Relaxed structures: Fe5Ga

Films of Fe5Ga were cut with (010), (100) or (110) faces. Each has the bulk's composition, and bare surfaces. Indices refer to the conventional cell of the ordered crystal (C2/m). On the cubic axes of the simpler crystal in which Fe and Ga aren't told apart, (010) is of the type {110}, (100) is of the type {211} and (110) is of the type {211}. The in-plane lattice was held at the bulk's, and all atoms relaxed.

The (010) surface of Fe5Ga (C2/m), 8.0 Å film, spin-polarized, relaxed in r2SCAN:
24
Lattice="7.0096 0.0028 0 -0.0388 5.0161 0 0 0 19.0044" pbc="T T F"
Ga 3.505 0.001 6.334
Fe 5.791 1.589 6.401
Fe 1.18 3.43 6.401
Fe 1.144 0.961 6.523
Fe 3.485 2.509 6.537
Fe 5.827 4.058 6.523
Fe 0 0 8.45
Fe 4.705 0.866 8.463
Fe 2.367 1.643 8.493
Ga -0.019 2.508 8.495
Fe 4.604 3.376 8.493
Fe 2.266 4.153 8.463
Ga 3.505 0.001 10.509
Fe 1.119 0.866 10.512
Fe 5.79 1.647 10.541
Fe 1.18 3.372 10.541
Fe 5.852 4.152 10.512
Fe 3.485 2.509 10.555
Fe 0 0 12.468
Fe 2.341 1.548 12.481
Fe 4.629 3.471 12.481
Fe 4.704 0.923 12.603
Fe 2.267 4.096 12.603
Ga -0.019 2.508 12.671

The (010) surface of Fe5Ga (C2/m), 8.0 Å film, spin-polarized, relaxed in PBEsol:
24
Lattice="6.9003 -0.0026 0 -0.042 4.9251 0 0 0 19.0044" pbc="T T F"
Ga 3.45 -0.001 6.295
Fe 5.685 1.557 6.487
Fe 1.173 3.366 6.487
Fe 1.122 0.916 6.589
Fe 3.429 2.461 6.601
Fe 5.736 4.006 6.589
Fe 0 0 8.477
Fe 4.611 0.844 8.485
Fe 2.328 1.607 8.51
Ga -0.021 2.463 8.495
Fe 4.531 3.315 8.51
Fe 2.247 4.078 8.485
Ga 3.45 -0.001 10.509
Fe 1.101 0.854 10.494
Fe 5.719 1.614 10.52
Fe 3.429 2.461 10.528
Fe 1.14 3.308 10.52
Fe 5.757 4.068 10.494
Fe 0 0 12.403
Fe 2.307 1.545 12.416
Fe 4.551 3.377 12.416
Fe 4.644 0.902 12.517
Fe 2.214 4.021 12.517
Ga -0.021 2.463 12.71

The (100) surface of Fe5Ga (C2/m), 10.4 Å film, spin-polarized, relaxed in r2SCAN:
18
Lattice="5.0162 0 0 0 4.0785 0 0 0 22.2831" pbc="T T F"
Fe 1.527 0 6.556
Fe 3.896 0 6.583
Ga 0.001 2.039 7.558
Fe 2.491 2.039 7.613
Fe 0.815 0 8.817
Fe 3.329 0 8.805
Fe 1.589 2.039 9.927
Fe 4.095 2.039 10.015
Ga 2.451 0 11.142
Fe 4.959 0 11.142
Fe 0.807 2.039 12.268
Fe 3.313 2.039 12.356
Fe 1.572 0 13.478
Fe 4.087 0 13.466
Fe 2.411 2.039 14.67
Ga 4.901 2.039 14.725
Fe 1.006 0 15.7
Fe 3.374 0 15.727

The (100) surface of Fe5Ga (C2/m), 10.4 Å film, spin-polarized, relaxed in PBEsol:
18
Lattice="4.9253 0 0 0 4.0042 0 0 0 22.2831" pbc="T T F"
Fe 1.511 0 6.658
Fe 3.853 0 6.656
Ga 0.025 2.002 7.574
Fe 2.473 2.002 7.663
Fe 3.269 0 8.839
Fe 0.801 0 8.87
Fe 1.546 2.002 9.956
Fe 4.021 2.002 10.027
Ga 2.406 0 11.142
Fe 4.869 0 11.142
Fe 0.792 2.002 12.256
Fe 3.267 2.002 12.327
Fe 1.544 0 13.444
Fe 4.012 0 13.413
Fe 2.34 2.002 14.62
Ga 4.788 2.002 14.709
Fe 0.96 0 15.627
Fe 3.302 0 15.625

The (110) surface of Fe5Ga (C2/m), 10.4 Å film, spin-polarized, relaxed in r2SCAN:
18
Lattice="4.7544 0.005 0 -2.1396 4.2759 0 0 0 22.2792" pbc="T T F"
Fe 0.484 0.897 6.524
Fe 1.883 2.96 6.533
Ga -0.437 3.167 7.523
Fe 3.006 1.045 7.612
Fe 0.858 1.386 8.815
Fe 2.139 3.542 8.772
Fe 3.43 1.823 9.938
Fe 0.037 3.925 9.975
Fe 1.269 2.13 11.14
Ga 2.577 4.271 11.14
Fe 2.501 0.336 12.305
Fe -0.891 2.437 12.341
Fe 0.4 0.718 13.508
Fe 1.68 2.874 13.464
Fe -0.467 3.215 14.667
Ga 2.975 1.094 14.756
Fe 0.655 1.301 15.746
Fe 2.054 3.363 15.755

The (110) surface of Fe5Ga (C2/m), 10.4 Å film, spin-polarized, relaxed in PBEsol:
18
Lattice="4.6718 -0.0006 0 -2.1073 4.2056 0 0 0 22.2792" pbc="T T F"
Fe 0.446 0.854 6.633
Fe 1.835 2.878 6.634
Ga -0.442 3.105 7.559
Fe 2.943 1.005 7.677
Fe 2.102 3.48 8.826
Fe 0.835 1.366 8.868
Fe 3.366 1.792 9.963
Fe 0.038 3.851 9.998
Fe 1.245 2.092 11.14
Ga 2.527 4.195 11.14
Fe 2.451 0.334 12.282
Fe -0.877 2.393 12.316
Fe 1.654 2.819 13.411
Fe 0.387 0.705 13.453
Fe -0.454 3.18 14.602
Ga 2.931 1.08 14.721
Fe 0.654 1.307 15.645
Fe 2.043 3.331 15.646
